Relaxed structures: R-3m Cs2O(0001) on Fd-3m Si(111)

7 cells of Cs2O(0001) on 9 of Si(111), with [1-540] along [10-1]; the film is strained by +4.8% and +4.8% in the plane and −5.3% along its normal. The learned potential PET-MAD placed the film on the substrate, for up to three pairs of terminations. DFT then relaxed up to 6 Å on each side of the interface, with the rest of the substrate held and the rest of the film rigid, and the same atoms of each slab alone.

The interface (42 Cs, 9 H, 21 O and 144 Si atoms), relaxed in r2SCAN+rVV10:
216
Lattice="11.5209 0 0 -5.7604 9.9774 0 0 0 56" pbc="T T F"
H 0.012 0.006 6.882
H 3.852 0.006 6.882
H 7.692 0.006 6.882
H -1.909 3.332 6.882
H 1.932 3.332 6.882
H 5.772 3.332 6.882
H -3.829 6.657 6.882
H 0.012 6.657 6.882
H 3.852 6.657 6.882
Si 0.009 0.004 8.376
Si 3.849 0.004 8.376
Si 7.689 0.004 8.376
Si -1.911 3.33 8.376
Si 1.929 3.33 8.376
Si 5.769 3.33 8.376
Si -3.832 6.656 8.376
Si 0.009 6.656 8.376
Si 3.849 6.656 8.376
Si 1.928 1.111 9.132
Si 5.768 1.111 9.132
Si 9.608 1.111 9.132
Si 0.008 4.437 9.132
Si 3.848 4.437 9.132
Si 7.688 4.437 9.132
Si -1.912 7.763 9.132
Si 1.928 7.763 9.132
Si 5.768 7.763 9.132
Si 1.929 1.112 11.481
Si 5.77 1.112 11.481
Si 9.61 1.112 11.481
Si 0.009 4.438 11.481
Si 3.85 4.438 11.481
Si 7.69 4.438 11.481
Si -1.911 7.764 11.481
Si 1.929 7.764 11.481
Si 5.77 7.764 11.481
Si 0.01 2.22 12.26
Si 3.85 2.22 12.26
Si 7.69 2.22 12.26
Si -1.91 5.546 12.26
Si 1.93 5.546 12.26
Si 5.77 5.546 12.26
Si -3.831 8.872 12.26
Si 0.01 8.872 12.26
Si 3.85 8.872 12.26
Si 0 2.217 14.607
Si 3.84 2.217 14.607
Si 7.681 2.217 14.607
Si -1.92 5.543 14.607
Si 1.92 5.543 14.607
Si 5.76 5.543 14.607
Si -3.84 8.869 14.607
Si 0 8.869 14.607
Si 3.84 8.869 14.607
Si 0 0 15.391
Si 3.84 0 15.391
Si 7.681 0 15.391
Si -1.92 3.326 15.391
Si 1.92 3.326 15.391
Si 5.76 3.326 15.391
Si -3.84 6.652 15.391
Si 0 6.652 15.391
Si 3.84 6.652 15.391
Si 0 0 17.743
Si 3.84 0 17.743
Si 7.681 0 17.743
Si -1.92 3.326 17.743
Si 1.92 3.326 17.743
Si 5.76 3.326 17.743
Si -3.84 6.652 17.743
Si 0 6.652 17.743
Si 3.84 6.652 17.743
Si 1.92 1.109 18.527
Si 5.76 1.109 18.527
Si 9.601 1.109 18.527
Si 0 4.434 18.527
Si 3.84 4.434 18.527
Si 7.681 4.434 18.527
Si -1.92 7.76 18.527
Si 1.92 7.76 18.527
Si 5.76 7.76 18.527
Si 1.92 1.109 20.878
Si 5.76 1.109 20.878
Si 9.601 1.109 20.878
Si 0 4.434 20.878
Si 3.84 4.434 20.878
Si 7.681 4.434 20.878
Si -1.92 7.76 20.878
Si 1.92 7.76 20.878
Si 5.76 7.76 20.878
Si 0 2.217 21.662
Si 3.84 2.217 21.662
Si 7.681 2.217 21.662
Si -1.92 5.543 21.662
Si 1.92 5.543 21.662
Si 5.76 5.543 21.662
Si -3.84 8.869 21.662
Si 0 8.869 21.662
Si 3.84 8.869 21.662
Si 0 2.217 24.014
Si 3.84 2.217 24.014
Si 7.681 2.217 24.014
Si -1.92 5.543 24.014
Si 1.92 5.543 24.014
Si 5.76 5.543 24.014
Si -3.84 8.869 24.014
Si 0 8.869 24.014
Si 3.84 8.869 24.014
Si 0 0 24.798
Si 3.84 0 24.798
Si 7.681 0 24.798
Si -1.92 3.326 24.798
Si 1.92 3.326 24.798
Si 5.76 3.326 24.798
Si -3.84 6.652 24.798
Si 0 6.652 24.798
Si 3.84 6.652 24.798
Si 1.935 9.968 27.149
Si -1.908 3.343 27.157
Si 1.915 3.331 27.157
Si 5.755 3.353 27.153
Si -0.008 6.627 27.159
Si 3.856 6.641 27.161
Si -3.838 6.651 27.181
Si -5.747 9.966 27.159
Si -1.938 9.957 27.151
Si 5.753 1.113 27.844
Si 1.929 1.122 27.939
Si 9.61 1.117 27.906
Si 1.919 7.747 27.905
Si 0.005 4.426 27.977
Si 3.826 4.422 27.972
Si 7.686 4.418 27.958
Si -1.9 7.756 27.973
Si 5.751 7.764 27.975
Si 5.733 1.129 30.242
Si 1.815 1.073 30.312
Si 9.728 1.152 30.301
Si 0.016 4.409 30.324
Si 1.903 7.62 30.299
Si 7.666 4.547 30.353
Si 3.818 4.584 30.36
Si -2.052 7.709 30.377
Si 5.851 7.706 30.373
Si 3.76 2.289 30.578
Si 7.717 2.256 30.565
Si -0.053 8.826 30.568
Si 3.846 8.837 30.599
Si -1.887 5.51 31.147
Si 0.032 2.249 31.277
Si 1.859 5.505 31.3
Si 5.762 5.54 31.288
Si -3.861 8.91 31.268
Cs 2.934 1.295 34.209
Cs 7.144 2.843 34.219
Cs 0.613 8.332 34.226
Cs 4.747 9.87 34.216
Cs -0.218 4.222 34.387
Cs -3.54 6.929 34.391
Cs 3.845 5.548 34.457
O 5.527 0.84 35.672
O 9.601 2.23 35.852
O 3 7.975 35.906
O -4.368 9.411 35.933
O 2.212 3.653 36.039
O -1.045 6.581 36.047
O 6.35 5.049 36.099
Cs 7.935 0.38 37.102
Cs -1.854 8.988 37.141
Cs 0.531 1.77 37.204
Cs 4.697 3.088 37.191
Cs 8.839 4.583 37.235
Cs 5.496 7.518 37.191
Cs 1.406 6.08 37.263
Cs 5.513 0.826 40.302
Cs 9.627 2.252 40.302
Cs 2.221 3.677 40.302
Cs 6.335 5.102 40.302
Cs -1.071 6.527 40.302
Cs 3.044 7.953 40.302
Cs -4.363 9.378 40.302
O 7.981 0.351 41.738
O 0.575 1.776 41.738
O 4.69 3.202 41.738
O 8.804 4.627 41.738
O 1.398 6.052 41.738
O 5.513 7.478 41.738
O -1.894 8.903 41.738
Cs 3.044 1.301 43.174
Cs 7.158 2.727 43.174
Cs -0.248 4.152 43.174
Cs 3.867 5.577 43.174
Cs -3.54 7.003 43.174
Cs 0.575 8.428 43.174
Cs 4.69 9.853 43.174
Cs 7.98 0.36 46.34
Cs 0.574 1.786 46.34
Cs 4.689 3.211 46.34
Cs 8.803 4.636 46.34
Cs 1.397 6.062 46.34
Cs 5.511 7.487 46.34
Cs -1.895 8.913 46.34
O 3.037 1.308 47.713
O 7.152 2.733 47.713
O -0.254 4.158 47.713
O 3.86 5.583 47.713
O -3.546 7.009 47.713
O 0.569 8.434 47.713
O 4.683 9.86 47.713
Cs 5.51 0.831 49.201
Cs 9.625 2.256 49.201
Cs 2.219 3.682 49.201
Cs 6.333 5.107 49.201
Cs -1.073 6.532 49.201
Cs 3.042 7.958 49.201
Cs -4.365 9.383 49.201

The strained slab of R-3m Cs2O(0001) alone (42 Cs and 21 O atoms), relaxed in r2SCAN+rVV10:
63
Lattice="11.5209 0 0 -5.7604 9.9774 0 0 0 28" pbc="T T F"
Cs 3.042 1.315 6.564
Cs 7.163 2.739 6.565
Cs -0.249 4.166 6.575
Cs 3.865 5.587 6.564
Cs -3.536 7.014 6.566
Cs 0.577 8.437 6.565
Cs 4.69 9.865 6.565
O 5.512 0.839 7.987
O 9.627 2.263 8.004
O 2.22 3.689 8.001
O 6.333 5.116 7.992
O -1.067 6.539 8.006
O 3.046 7.966 7.989
O -4.361 9.386 7.991
Cs 7.979 0.361 9.404
Cs 0.576 1.781 9.407
Cs 4.691 3.212 9.403
Cs 8.802 4.64 9.409
Cs 1.405 6.066 9.41
Cs 5.514 7.487 9.403
Cs -1.89 8.916 9.403
Cs 5.512 0.836 12.545
Cs 9.627 2.261 12.545
Cs 2.221 3.686 12.545
Cs 6.335 5.112 12.545
Cs -1.071 6.537 12.545
Cs 3.044 7.962 12.545
Cs -4.363 9.388 12.545
O 7.981 0.36 13.981
O 0.575 1.786 13.981
O 4.689 3.211 13.981
O 8.804 4.637 13.981
O 1.398 6.062 13.981
O 5.512 7.487 13.981
O -1.894 8.913 13.981
Cs 3.044 1.311 15.417
Cs 7.158 2.736 15.417
Cs -0.248 4.161 15.417
Cs 3.867 5.587 15.417
Cs -3.54 7.012 15.417
Cs 0.575 8.438 15.417
Cs 4.69 9.863 15.417
Cs 7.98 0.37 18.583
Cs 0.574 1.795 18.583
Cs 4.689 3.221 18.583
Cs 8.803 4.646 18.583
Cs 1.397 6.071 18.583
Cs 5.511 7.497 18.583
Cs -1.895 8.922 18.583
O 3.037 1.317 19.956
O 7.152 2.742 19.956
O -0.254 4.168 19.956
O 3.86 5.593 19.956
O -3.546 7.018 19.956
O 0.569 8.444 19.956
O 4.683 9.869 19.956
Cs 5.51 0.84 21.444
Cs 9.625 2.266 21.444
Cs 2.219 3.691 21.444
Cs 6.333 5.117 21.444
Cs -1.073 6.542 21.444
Cs 3.042 7.967 21.444
Cs -4.365 9.393 21.444
